Relaxed structures from a DFT study of an adlayer of CN on Si-terminated CoSi2(111)

They can include metastable forms and reference structures, such as a clean host or a free molecule. Learned potentials proposed many of the starting structures, and made any amorphous part.

A slab (C6Co36N6Si72), relaxed in rev-vdW-DF2 with the first 54 atoms held:
120
Lattice="11.3475 0 0 -5.6737 9.8272 0 0 0 27.5" pbc="T T F"
Si 0 2.184 6
Si 3.783 2.184 6
Si 7.565 2.184 6
Si -1.891 5.46 6
Si 1.891 5.46 6
Si 5.674 5.46 6
Si -3.782 8.735 6
Si 0 8.735 6
Si 3.783 8.735 6
Co 1.891 1.092 6.772
Co 5.674 1.092 6.772
Co 9.456 1.092 6.772
Co 0 4.368 6.772
Co 3.783 4.368 6.772
Co 7.565 4.368 6.772
Co -1.891 7.643 6.772
Co 1.891 7.643 6.772
Co 5.674 7.643 6.772
Si 0 0 7.544
Si 3.783 0 7.544
Si 7.565 0 7.544
Si -1.891 3.276 7.544
Si 1.891 3.276 7.544
Si 5.674 3.276 7.544
Si -3.783 6.552 7.544
Si 0 6.552 7.544
Si 3.783 6.552 7.544
Si 1.891 1.092 9.088
Si 5.674 1.092 9.088
Si 9.456 1.092 9.088
Si 0 4.368 9.088
Si 3.783 4.368 9.088
Si 7.565 4.368 9.088
Si -1.891 7.643 9.088
Si 1.891 7.643 9.088
Si 5.674 7.643 9.088
Co 0 0 9.861
Co 3.783 0 9.861
Co 7.565 0 9.861
Co -1.891 3.276 9.861
Co 1.891 3.276 9.861
Co 5.674 3.276 9.861
Co -3.783 6.552 9.861
Co 0 6.552 9.861
Co 3.783 6.552 9.861
Si 0 2.184 10.633
Si 3.783 2.184 10.633
Si 7.565 2.184 10.633
Si -1.891 5.46 10.633
Si 1.891 5.46 10.633
Si 5.674 5.46 10.633
Si -3.782 8.735 10.633
Si 0 8.735 10.633
Si 3.783 8.735 10.633
Si 1.873 3.27 12.185
Si 5.655 3.271 12.186
Si 9.438 3.27 12.185
Si -0.016 6.569 12.176
Si 3.766 6.568 12.176
Si 7.549 6.569 12.177
Si -5.666 9.811 12.187
Si -1.883 9.812 12.187
Si 1.9 9.811 12.187
Co -0.019 2.162 12.941
Co 3.764 2.163 12.941
Co 7.546 2.163 12.94
Co -1.912 5.479 12.919
Co 1.872 5.478 12.919
Co 5.653 5.479 12.918
Co -3.768 8.733 12.983
Co 0.015 8.733 12.982
Co 3.798 8.733 12.983
Si 1.873 1.089 13.749
Si 5.655 1.089 13.749
Si 9.437 1.088 13.748
Si -0.026 4.366 13.672
Si 3.757 4.367 13.672
Si 7.54 4.366 13.672
Si -1.877 7.643 13.749
Si 1.905 7.643 13.749
Si 5.688 7.643 13.749
Si -0.045 2.181 15.233
Si 3.738 2.181 15.233
Si 7.52 2.181 15.232
Si -1.97 5.463 15.185
Si 1.813 5.463 15.184
Si 5.595 5.463 15.184
Si -3.733 8.699 15.269
Si 0.049 8.7 15.268
Si 3.832 8.699 15.268
Co -0.073 4.352 15.967
Co 3.709 4.352 15.967
Co 7.491 4.352 15.967
Co 1.828 1.125 16.129
Co 5.61 1.125 16.129
Co 9.393 1.127 16.129
Co -1.824 7.652 16.156
Co 1.959 7.652 16.156
Co 5.741 7.651 16.156
Si 1.826 3.386 16.646
Si 5.608 3.387 16.646
Si 9.39 3.386 16.645
Si -5.652 9.817 16.694
Si -1.87 9.818 16.694
Si 1.914 9.818 16.695
Si -0.043 6.406 16.759
Si 3.741 6.407 16.758
Si 7.523 6.405 16.759
C 2.387 0.841 17.828
C 6.171 0.843 17.828
C 9.953 0.843 17.826
C -2.338 7.25 17.835
C 1.444 7.252 17.835
C 5.225 7.252 17.836
N 3.211 0.363 18.572
N 6.996 0.363 18.57
N 10.777 0.363 18.57
N -3.125 6.726 18.589
N 0.657 6.726 18.589
N 4.44 6.723 18.589

A slab (C6Co36N6Si72), relaxed in rev-vdW-DF2 with the first 54 atoms held:
120
Lattice="11.3475 0 0 -5.6737 9.8272 0 0 0 27.5" pbc="T T F"
Si 0 2.184 6
Si 3.783 2.184 6
Si 7.565 2.184 6
Si -1.891 5.46 6
Si 1.891 5.46 6
Si 5.674 5.46 6
Si -3.782 8.735 6
Si 0 8.735 6
Si 3.783 8.735 6
Co 1.891 1.092 6.772
Co 5.674 1.092 6.772
Co 9.456 1.092 6.772
Co 0 4.368 6.772
Co 3.783 4.368 6.772
Co 7.565 4.368 6.772
Co -1.891 7.643 6.772
Co 1.891 7.643 6.772
Co 5.674 7.643 6.772
Si 0 0 7.544
Si 3.783 0 7.544
Si 7.565 0 7.544
Si -1.891 3.276 7.544
Si 1.891 3.276 7.544
Si 5.674 3.276 7.544
Si -3.783 6.552 7.544
Si 0 6.552 7.544
Si 3.783 6.552 7.544
Si 1.891 1.092 9.088
Si 5.674 1.092 9.088
Si 9.456 1.092 9.088
Si 0 4.368 9.088
Si 3.783 4.368 9.088
Si 7.565 4.368 9.088
Si -1.891 7.643 9.088
Si 1.891 7.643 9.088
Si 5.674 7.643 9.088
Co 0 0 9.861
Co 3.783 0 9.861
Co 7.565 0 9.861
Co -1.891 3.276 9.861
Co 1.891 3.276 9.861
Co 5.674 3.276 9.861
Co -3.783 6.552 9.861
Co 0 6.552 9.861
Co 3.783 6.552 9.861
Si 0 2.184 10.633
Si 3.783 2.184 10.633
Si 7.565 2.184 10.633
Si -1.891 5.46 10.633
Si 1.891 5.46 10.633
Si 5.674 5.46 10.633
Si -3.782 8.735 10.633
Si 0 8.735 10.633
Si 3.783 8.735 10.633
Si 3.798 0.024 12.183
Si 7.568 0.015 12.181
Si 11.332 0 12.174
Si 1.876 3.274 12.185
Si 5.658 3.255 12.19
Si 9.434 3.268 12.181
Si 3.8 6.54 12.184
Si 0.008 6.563 12.183
Si 7.552 6.565 12.176
Co -0.028 2.17 12.947
Co -1.907 5.463 12.902
Co 1.909 5.462 12.945
Co 3.772 8.724 12.939
Co -3.776 8.767 12.917
Co 3.758 2.191 12.99
Co 7.553 2.181 12.995
Co 5.687 5.433 12.953
Co 0.017 8.76 12.95
Si 1.862 1.104 13.746
Si 9.433 1.071 13.748
Si -0.005 4.375 13.657
Si 7.582 4.361 13.749
Si 1.889 7.637 13.737
Si 5.686 7.644 13.673
Si -1.892 7.656 13.667
Si 5.655 1.11 13.77
Si 3.785 4.373 13.76
Si -0.093 2.196 15.219
Si 5.734 5.433 15.232
Si -1.896 5.511 15.169
Si 1.906 5.477 15.244
Si 0.026 8.745 15.225
Si 3.79 8.681 15.21
Si -3.762 8.774 15.192
Si 3.675 2.185 15.284
Si 7.561 2.2 15.294
Co -0.007 4.41 15.928
Co 5.719 7.629 15.968
Co -1.877 7.673 15.968
Co 3.808 4.421 16.141
Co 1.865 7.65 16.136
Co 9.422 1.028 16.158
Co 1.773 1.139 16.162
Co 5.574 1.137 16.152
Co 7.653 4.397 16.166
Si -0.085 6.521 16.634
Si -3.742 6.66 16.644
Si 5.639 9.717 16.602
Si 1.712 3.316 16.746
Si 5.626 3.292 16.701
Si 1.884 9.794 16.702
Si -1.768 3.423 16.779
Si 3.942 6.579 16.75
Si -1.897 9.726 16.761
C 6.096 0.749 17.837
C 2.296 0.755 17.845
C 9.565 1.686 17.835
C 3.227 4.099 17.815
C 7.042 4.142 17.846
C 2.439 7.377 17.83
N 3.099 0.231 18.583
N 6.917 0.252 18.572
N 9.666 2.628 18.586
N 2.391 3.671 18.575
N 6.189 3.691 18.574
N 3.304 7.003 18.587

A slab (C9Co36N9Si72), relaxed in rev-vdW-DF2 with the first 54 atoms held:
126
Lattice="11.3475 0 0 -5.6737 9.8272 0 0 0 27.5" pbc="T T F"
Si 0 2.184 6
Si 3.783 2.184 6
Si 7.565 2.184 6
Si -1.891 5.46 6
Si 1.891 5.46 6
Si 5.674 5.46 6
Si -3.782 8.735 6
Si 0 8.735 6
Si 3.783 8.735 6
Co 1.891 1.092 6.772
Co 5.674 1.092 6.772
Co 9.456 1.092 6.772
Co 0 4.368 6.772
Co 3.783 4.368 6.772
Co 7.565 4.368 6.772
Co -1.891 7.643 6.772
Co 1.891 7.643 6.772
Co 5.674 7.643 6.772
Si 0 0 7.544
Si 3.783 0 7.544
Si 7.565 0 7.544
Si -1.891 3.276 7.544
Si 1.891 3.276 7.544
Si 5.674 3.276 7.544
Si -3.783 6.552 7.544
Si 0 6.552 7.544
Si 3.783 6.552 7.544
Si 1.891 1.092 9.088
Si 5.674 1.092 9.088
Si 9.456 1.092 9.088
Si 0 4.368 9.088
Si 3.783 4.368 9.088
Si 7.565 4.368 9.088
Si -1.891 7.643 9.088
Si 1.891 7.643 9.088
Si 5.674 7.643 9.088
Co 0 0 9.861
Co 3.783 0 9.861
Co 7.565 0 9.861
Co -1.891 3.276 9.861
Co 1.891 3.276 9.861
Co 5.674 3.276 9.861
Co -3.783 6.552 9.861
Co 0 6.552 9.861
Co 3.783 6.552 9.861
Si 0 2.184 10.633
Si 3.783 2.184 10.633
Si 7.565 2.184 10.633
Si -1.891 5.46 10.633
Si 1.891 5.46 10.633
Si 5.674 5.46 10.633
Si -3.782 8.735 10.633
Si 0 8.735 10.633
Si 3.783 8.735 10.633
Si 0.006 0.006 12.174
Si 3.789 0.006 12.174
Si 7.571 0.006 12.175
Si 1.863 3.284 12.175
Si 5.646 3.284 12.175
Si 9.428 3.284 12.175
Si -0.011 6.562 12.172
Si 3.772 6.562 12.172
Si 7.554 6.562 12.172
Co -0.032 2.19 12.961
Co 3.751 2.19 12.961
Co 7.533 2.191 12.961
Co -1.905 5.47 12.957
Co 1.877 5.47 12.957
Co 5.659 5.47 12.957
Co -3.768 8.743 12.968
Co 0.014 8.743 12.967
Co 3.797 8.743 12.967
Si 1.859 1.1 13.722
Si 5.641 1.1 13.723
Si 9.423 1.1 13.722
Si -0.018 4.376 13.714
Si 3.765 4.376 13.714
Si 7.547 4.376 13.714
Si -1.876 7.651 13.725
Si 1.906 7.651 13.725
Si 5.688 7.651 13.725
Si -0.081 2.191 15.224
Si 3.702 2.191 15.224
Si 7.485 2.191 15.224
Si -1.936 5.47 15.215
Si 1.847 5.47 15.216
Si 5.629 5.47 15.215
Si -3.723 8.744 15.231
Si 0.059 8.744 15.231
Si 3.842 8.745 15.231
Co 1.807 1.14 16.119
Co 5.59 1.14 16.118
Co 9.372 1.141 16.118
Co -0.021 4.41 16.101
Co 3.762 4.41 16.101
Co 7.545 4.41 16.101
Co -1.806 7.683 16.126
Co 1.977 7.683 16.126
Co 5.759 7.684 16.127
Si 0.015 -0.001 16.685
Si 3.796 0 16.685
Si 7.579 0 16.684
Si 1.797 3.287 16.665
Si 5.579 3.286 16.665
Si 9.362 3.286 16.663
Si -3.778 6.548 16.681
Si 0.005 6.548 16.681
Si 3.787 6.548 16.68
C 2.347 0.793 17.807
C 6.131 0.793 17.807
C 9.914 0.794 17.806
C -0.582 4.116 17.799
C 3.201 4.116 17.799
C 6.984 4.116 17.799
C -2.322 7.301 17.816
C 1.461 7.301 17.815
C 5.243 7.301 17.816
N 3.176 0.324 18.551
N 6.959 0.324 18.551
N 10.74 0.324 18.551
N -1.403 3.666 18.56
N 2.379 3.666 18.558
N 6.161 3.666 18.557
N -3.143 6.811 18.554
N 0.639 6.811 18.553
N 4.422 6.811 18.555

A slab (C9Co36N9Si72), relaxed in rev-vdW-DF2 with the first 54 atoms held:
126
Lattice="11.3475 0 0 -5.6737 9.8272 0 0 0 27.5" pbc="T T F"
Si 0 2.184 6
Si 3.783 2.184 6
Si 7.565 2.184 6
Si -1.891 5.46 6
Si 1.891 5.46 6
Si 5.674 5.46 6
Si -3.782 8.735 6
Si 0 8.735 6
Si 3.783 8.735 6
Co 1.891 1.092 6.772
Co 5.674 1.092 6.772
Co 9.456 1.092 6.772
Co 0 4.368 6.772
Co 3.783 4.368 6.772
Co 7.565 4.368 6.772
Co -1.891 7.643 6.772
Co 1.891 7.643 6.772
Co 5.674 7.643 6.772
Si 0 0 7.544
Si 3.783 0 7.544
Si 7.565 0 7.544
Si -1.891 3.276 7.544
Si 1.891 3.276 7.544
Si 5.674 3.276 7.544
Si -3.783 6.552 7.544
Si 0 6.552 7.544
Si 3.783 6.552 7.544
Si 1.891 1.092 9.088
Si 5.674 1.092 9.088
Si 9.456 1.092 9.088
Si 0 4.368 9.088
Si 3.783 4.368 9.088
Si 7.565 4.368 9.088
Si -1.891 7.643 9.088
Si 1.891 7.643 9.088
Si 5.674 7.643 9.088
Co 0 0 9.861
Co 3.783 0 9.861
Co 7.565 0 9.861
Co -1.891 3.276 9.861
Co 1.891 3.276 9.861
Co 5.674 3.276 9.861
Co -3.783 6.552 9.861
Co 0 6.552 9.861
Co 3.783 6.552 9.861
Si 0 2.184 10.633
Si 3.783 2.184 10.633
Si 7.565 2.184 10.633
Si -1.891 5.46 10.633
Si 1.891 5.46 10.633
Si 5.674 5.46 10.633
Si -3.782 8.735 10.633
Si 0 8.735 10.633
Si 3.783 8.735 10.633
Si 1.885 3.272 12.174
Si 5.667 3.272 12.174
Si 9.45 3.272 12.174
Si -0.006 6.548 12.174
Si 3.777 6.548 12.174
Si 7.559 6.548 12.174
Si -1.898 9.824 12.174
Si 1.885 9.824 12.174
Si 5.668 9.824 12.174
Co -0.007 2.181 12.961
Co 3.776 2.18 12.961
Co 7.558 2.18 12.961
Co -1.898 5.456 12.961
Co 1.885 5.456 12.961
Co 5.667 5.456 12.961
Co -3.789 8.732 12.961
Co -0.006 8.732 12.961
Co 3.776 8.732 12.961
Si 1.882 1.087 13.72
Si 5.664 1.087 13.72
Si 9.447 1.087 13.72
Si -0.009 4.363 13.72
Si 3.774 4.362 13.72
Si 7.556 4.362 13.72
Si -1.901 7.638 13.72
Si 1.882 7.638 13.72
Si 5.665 7.638 13.72
Si -0.028 2.169 15.222
Si 3.755 2.168 15.222
Si 7.537 2.168 15.222
Si -1.918 5.444 15.222
Si 1.863 5.444 15.222
Si 5.646 5.444 15.222
Si -3.81 8.719 15.222
Si -0.027 8.72 15.222
Si 3.755 8.72 15.222
Co 1.913 1.105 16.113
Co 5.695 1.105 16.113
Co 9.478 1.105 16.113
Co 0.022 4.38 16.113
Co 3.804 4.38 16.114
Co 7.587 4.381 16.113
Co -1.869 7.656 16.113
Co 1.913 7.656 16.113
Co 5.695 7.656 16.113
Si 1.853 3.254 16.669
Si 5.636 3.253 16.671
Si 9.418 3.254 16.67
Si -0.038 6.53 16.67
Si 3.744 6.529 16.669
Si 7.526 6.53 16.67
Si -1.93 9.805 16.669
Si 1.852 9.806 16.669
Si 5.636 9.805 16.669
C 1.369 0.791 17.813
C 5.151 0.792 17.813
C 8.933 0.792 17.813
C -0.522 4.067 17.813
C 3.26 4.066 17.813
C 7.044 4.066 17.813
C -2.413 7.342 17.813
C 1.37 7.341 17.813
C 5.151 7.343 17.813
N 0.55 0.315 18.562
N 4.331 0.318 18.563
N 8.113 0.317 18.562
N -1.343 3.595 18.562
N 2.44 3.592 18.562
N 6.224 3.591 18.561
N -3.234 6.869 18.562
N 0.55 6.868 18.562
N 4.331 6.87 18.564

A slab (C9Co36N9Si72), relaxed in rev-vdW-DF2 with the first 54 atoms held:
126
Lattice="11.3475 0 0 -5.6737 9.8272 0 0 0 27.5" pbc="T T F"
Si 0 2.184 6
Si 3.783 2.184 6
Si 7.565 2.184 6
Si -1.891 5.46 6
Si 1.891 5.46 6
Si 5.674 5.46 6
Si -3.782 8.735 6
Si 0 8.735 6
Si 3.783 8.735 6
Co 1.891 1.092 6.772
Co 5.674 1.092 6.772
Co 9.456 1.092 6.772
Co 0 4.368 6.772
Co 3.783 4.368 6.772
Co 7.565 4.368 6.772
Co -1.891 7.643 6.772
Co 1.891 7.643 6.772
Co 5.674 7.643 6.772
Si 0 0 7.544
Si 3.783 0 7.544
Si 7.565 0 7.544
Si -1.891 3.276 7.544
Si 1.891 3.276 7.544
Si 5.674 3.276 7.544
Si -3.783 6.552 7.544
Si 0 6.552 7.544
Si 3.783 6.552 7.544
Si 1.891 1.092 9.088
Si 5.674 1.092 9.088
Si 9.456 1.092 9.088
Si 0 4.368 9.088
Si 3.783 4.368 9.088
Si 7.565 4.368 9.088
Si -1.891 7.643 9.088
Si 1.891 7.643 9.088
Si 5.674 7.643 9.088
Co 0 0 9.861
Co 3.783 0 9.861
Co 7.565 0 9.861
Co -1.891 3.276 9.861
Co 1.891 3.276 9.861
Co 5.674 3.276 9.861
Co -3.783 6.552 9.861
Co 0 6.552 9.861
Co 3.783 6.552 9.861
Si 0 2.184 10.633
Si 3.783 2.184 10.633
Si 7.565 2.184 10.633
Si -1.891 5.46 10.633
Si 1.891 5.46 10.633
Si 5.674 5.46 10.633
Si -3.782 8.735 10.633
Si 0 8.735 10.633
Si 3.783 8.735 10.633
Si 3.764 0.022 12.174
Si 7.552 0.007 12.173
Si 1.863 3.283 12.174
Si 5.665 3.283 12.173
Si 9.445 3.28 12.173
Si 3.779 6.543 12.174
Si -3.776 6.558 12.174
Si -0.002 6.57 12.174
Si 5.654 9.82 12.174
Co -0.025 2.172 12.962
Co 3.759 2.21 12.957
Co 7.554 2.19 12.969
Co -1.88 5.466 12.957
Co 1.88 5.465 12.97
Co 5.686 5.463 12.962
Co -3.793 8.742 12.962
Co 3.761 8.721 12.956
Co -0.02 8.762 12.962
Si 1.874 1.095 13.718
Si 5.653 1.121 13.722
Si 9.43 1.08 13.723
Si 0.003 4.356 13.722
Si 3.78 4.397 13.722
Si 7.577 4.371 13.722
Si 1.856 7.646 13.721
Si 5.668 7.647 13.718
Si -1.904 7.656 13.717
Si -0.066 2.144 15.223
Si 3.716 2.246 15.209
Si 7.548 2.193 15.24
Si -1.839 5.484 15.209
Si 1.874 5.47 15.245
Si 5.725 5.452 15.223
Si -3.799 8.745 15.231
Si 3.745 8.678 15.208
Si -0.037 8.812 15.223
Co 9.403 1.012 16.121
Co 1.878 1.111 16.109
Co 5.595 1.178 16.12
Co 0.012 4.306 16.118
Co 3.813 4.441 16.117
Co 7.643 4.391 16.121
Co -1.904 7.644 16.108
Co 1.796 7.665 16.117
Co 5.646 7.653 16.11
Si 3.751 0.094 16.673
Si 1.857 3.246 16.68
Si -1.874 3.302 16.683
Si 5.625 3.307 16.683
Si -3.72 6.53 16.673
Si -0.043 6.596 16.679
Si 3.808 6.567 16.679
Si 1.87 9.8 16.682
Si 5.59 9.783 16.674
C 1.314 0.815 17.802
C 6.134 0.83 17.805
C 9.436 1.652 17.806
C 3.302 4.044 17.804
C 7.072 4.1 17.806
C -0.076 4.947 17.805
C 6.185 7.312 17.802
C 2.395 7.421 17.804
C -1.877 8.28 17.801
N 6.939 0.307 18.539
N 9.485 2.611 18.541
N 2.503 3.522 18.546
N 6.216 3.664 18.541
N -0.129 5.899 18.547
N 3.246 6.99 18.547
N 0.509 0.33 18.558
N 7.008 6.857 18.557
N -1.895 9.22 18.556

A slab (C9Co36N9Si72), relaxed in rev-vdW-DF2 with the first 54 atoms held:
126
Lattice="11.3475 0 0 -5.6737 9.8272 0 0 0 27.5" pbc="T T F"
Si 0 2.184 6
Si 3.783 2.184 6
Si 7.565 2.184 6
Si -1.891 5.46 6
Si 1.891 5.46 6
Si 5.674 5.46 6
Si -3.782 8.735 6
Si 0 8.735 6
Si 3.783 8.735 6
Co 1.891 1.092 6.772
Co 5.674 1.092 6.772
Co 9.456 1.092 6.772
Co 0 4.368 6.772
Co 3.783 4.368 6.772
Co 7.565 4.368 6.772
Co -1.891 7.643 6.772
Co 1.891 7.643 6.772
Co 5.674 7.643 6.772
Si 0 0 7.544
Si 3.783 0 7.544
Si 7.565 0 7.544
Si -1.891 3.276 7.544
Si 1.891 3.276 7.544
Si 5.674 3.276 7.544
Si -3.783 6.552 7.544
Si 0 6.552 7.544
Si 3.783 6.552 7.544
Si 1.891 1.092 9.088
Si 5.674 1.092 9.088
Si 9.456 1.092 9.088
Si 0 4.368 9.088
Si 3.783 4.368 9.088
Si 7.565 4.368 9.088
Si -1.891 7.643 9.088
Si 1.891 7.643 9.088
Si 5.674 7.643 9.088
Co 0 0 9.861
Co 3.783 0 9.861
Co 7.565 0 9.861
Co -1.891 3.276 9.861
Co 1.891 3.276 9.861
Co 5.674 3.276 9.861
Co -3.783 6.552 9.861
Co 0 6.552 9.861
Co 3.783 6.552 9.861
Si 0 2.184 10.633
Si 3.783 2.184 10.633
Si 7.565 2.184 10.633
Si -1.891 5.46 10.633
Si 1.891 5.46 10.633
Si 5.674 5.46 10.633
Si -3.782 8.735 10.633
Si 0 8.735 10.633
Si 3.783 8.735 10.633
Si 0.014 0.001 12.178
Si 1.882 3.289 12.178
Si 5.638 3.287 12.178
Si 9.432 3.291 12.175
Si 3.771 6.539 12.176
Si -0.013 6.56 12.184
Si 7.557 6.562 12.182
Si -1.884 9.826 12.183
Si 1.891 9.821 12.176
Co -0.004 2.204 12.93
Co 7.521 2.196 12.934
Co 3.798 8.71 12.935
Co 3.754 2.183 12.963
Co -1.903 5.471 12.963
Co 1.875 5.466 12.96
Co 5.663 5.468 12.959
Co -3.764 8.739 12.973
Co 0.011 8.736 12.973
Si 9.441 1.09 13.601
Si 1.856 1.095 13.74
Si 5.64 1.094 13.735
Si -0.017 4.373 13.73
Si 3.766 4.371 13.723
Si 7.549 4.372 13.726
Si 1.907 7.646 13.738
Si 5.692 7.652 13.742
Si -1.882 7.65 13.756
Si -0.087 2.185 15.211
Si 3.699 2.176 15.235
Si 7.474 2.181 15.2
Si -1.937 5.444 15.236
Si 1.838 5.464 15.228
Si 5.634 5.465 15.226
Si 3.842 8.739 15.219
Si -3.764 8.767 15.261
Si 0.077 8.75 15.254
Co 9.382 1.109 15.842
Co 1.787 1.134 16.123
Co 5.6 1.132 16.126
Co -0.029 4.4 16.113
Co 3.763 4.401 16.098
Co 7.556 4.391 16.107
Co -1.814 7.685 16.128
Co 1.971 7.679 16.13
Co 5.748 7.69 16.123
Si 3.8 0 16.694
Si 7.706 0.031 16.73
Si 9.35 3.138 16.701
Si 1.787 3.275 16.677
Si 5.586 3.276 16.676
Si -0.007 6.54 16.694
Si 3.784 6.547 16.681
Si 7.559 6.543 16.679
Si 11.192 0.1 16.789
C 2.342 0.795 17.805
C 6.179 0.796 17.801
C -0.59 4.047 17.798
C 3.206 4.11 17.799
C 6.999 4.104 17.807
C -2.334 7.302 17.817
C 1.446 7.318 17.82
C 5.233 7.312 17.814
N 3.189 0.339 18.538
N 4.414 6.8 18.541
C 10.977 0.24 18.623
N 7.026 0.373 18.552
N -1.379 3.53 18.551
N 2.384 3.663 18.559
N 6.159 3.662 18.554
N -3.156 6.806 18.551
N 0.622 6.822 18.553
N 10.799 0.364 19.77

A slab (C10Co36N10Si72), relaxed in rev-vdW-DF2 with the first 54 atoms held:
128
Lattice="11.3475 0 0 -5.6737 9.8272 0 0 0 27.5" pbc="T T F"
Si 0 2.184 6
Si 3.783 2.184 6
Si 7.565 2.184 6
Si -1.891 5.46 6
Si 1.891 5.46 6
Si 5.674 5.46 6
Si -3.782 8.735 6
Si 0 8.735 6
Si 3.783 8.735 6
Co 1.891 1.092 6.772
Co 5.674 1.092 6.772
Co 9.456 1.092 6.772
Co 0 4.368 6.772
Co 3.783 4.368 6.772
Co 7.565 4.368 6.772
Co -1.891 7.643 6.772
Co 1.891 7.643 6.772
Co 5.674 7.643 6.772
Si 0 0 7.544
Si 3.783 0 7.544
Si 7.565 0 7.544
Si -1.891 3.276 7.544
Si 1.891 3.276 7.544
Si 5.674 3.276 7.544
Si -3.783 6.552 7.544
Si 0 6.552 7.544
Si 3.783 6.552 7.544
Si 1.891 1.092 9.088
Si 5.674 1.092 9.088
Si 9.456 1.092 9.088
Si 0 4.368 9.088
Si 3.783 4.368 9.088
Si 7.565 4.368 9.088
Si -1.891 7.643 9.088
Si 1.891 7.643 9.088
Si 5.674 7.643 9.088
Co 0 0 9.861
Co 3.783 0 9.861
Co 7.565 0 9.861
Co -1.891 3.276 9.861
Co 1.891 3.276 9.861
Co 5.674 3.276 9.861
Co -3.783 6.552 9.861
Co 0 6.552 9.861
Co 3.783 6.552 9.861
Si 0 2.184 10.633
Si 3.783 2.184 10.633
Si 7.565 2.184 10.633
Si -1.891 5.46 10.633
Si 1.891 5.46 10.633
Si 5.674 5.46 10.633
Si -3.782 8.735 10.633
Si 0 8.735 10.633
Si 3.783 8.735 10.633
Si 3.779 0.004 12.179
Si 7.568 0.002 12.177
Si 11.339 0.01 12.177
Si -1.899 3.29 12.176
Si 1.882 3.277 12.176
Si 5.667 3.275 12.174
Si 3.759 6.548 12.176
Si -0.022 6.563 12.182
Si 7.535 6.569 12.177
Co 3.776 2.183 12.949
Co 7.57 2.183 12.949
Co 5.646 5.461 12.948
Co -0.008 2.195 12.959
Co -1.929 5.48 12.954
Co 1.87 5.459 12.96
Co 3.781 8.723 12.951
Co -3.789 8.753 12.963
Co 0.004 8.751 12.967
Si 1.881 1.102 13.738
Si 5.674 1.103 13.73
Si 9.459 1.084 13.713
Si -0.034 4.379 13.712
Si 3.756 4.364 13.723
Si 7.533 4.365 13.712
Si 1.878 7.644 13.728
Si 5.682 7.644 13.718
Si -1.895 7.676 13.724
Si -0.017 2.22 15.231
Si 3.785 2.163 15.215
Si 7.594 2.185 15.211
Si 1.827 5.442 15.227
Si -1.994 5.518 15.207
Si 5.597 5.458 15.205
Si 3.793 8.677 15.208
Si -3.78 8.771 15.251
Si 0.003 8.782 15.255
Co 9.48 1.037 16.082
Co 1.902 1.158 16.119
Co 5.688 1.169 16.117
Co -0.122 4.438 16.083
Co 3.728 4.376 16.12
Co 7.502 4.374 16.103
Co 5.711 7.637 16.101
Co -1.872 7.727 16.09
Co 1.917 7.658 16.111
Si 1.892 3.284 16.723
Si 5.619 3.295 16.666
Si 9.391 3.357 16.677
Si 3.718 6.505 16.71
Si 7.525 6.518 16.686
Si -0.078 6.575 16.657
Si 1.967 9.799 16.664
Si 5.64 9.781 16.654
Si 3.802 0.078 16.824
C 1.358 0.781 17.8
C 6.284 0.871 17.799
C 9.497 1.682 17.767
C 0.402 4.127 17.772
C -2.383 7.346 17.779
C 1.362 7.337 17.806
C 5.163 7.34 17.8
C 3.968 3.778 17.876
C 7.05 4.15 17.908
N 0.546 0.253 18.523
N 7.101 0.363 18.529
N 9.485 2.636 18.505
N 1.196 3.634 18.534
N -3.189 6.838 18.522
N 0.514 6.902 18.545
N 4.334 6.884 18.552
C 3.847 0.057 18.68
N 4.102 3.263 18.934
N 6.837 4.013 19.062
N -1.793 9.816 19.845
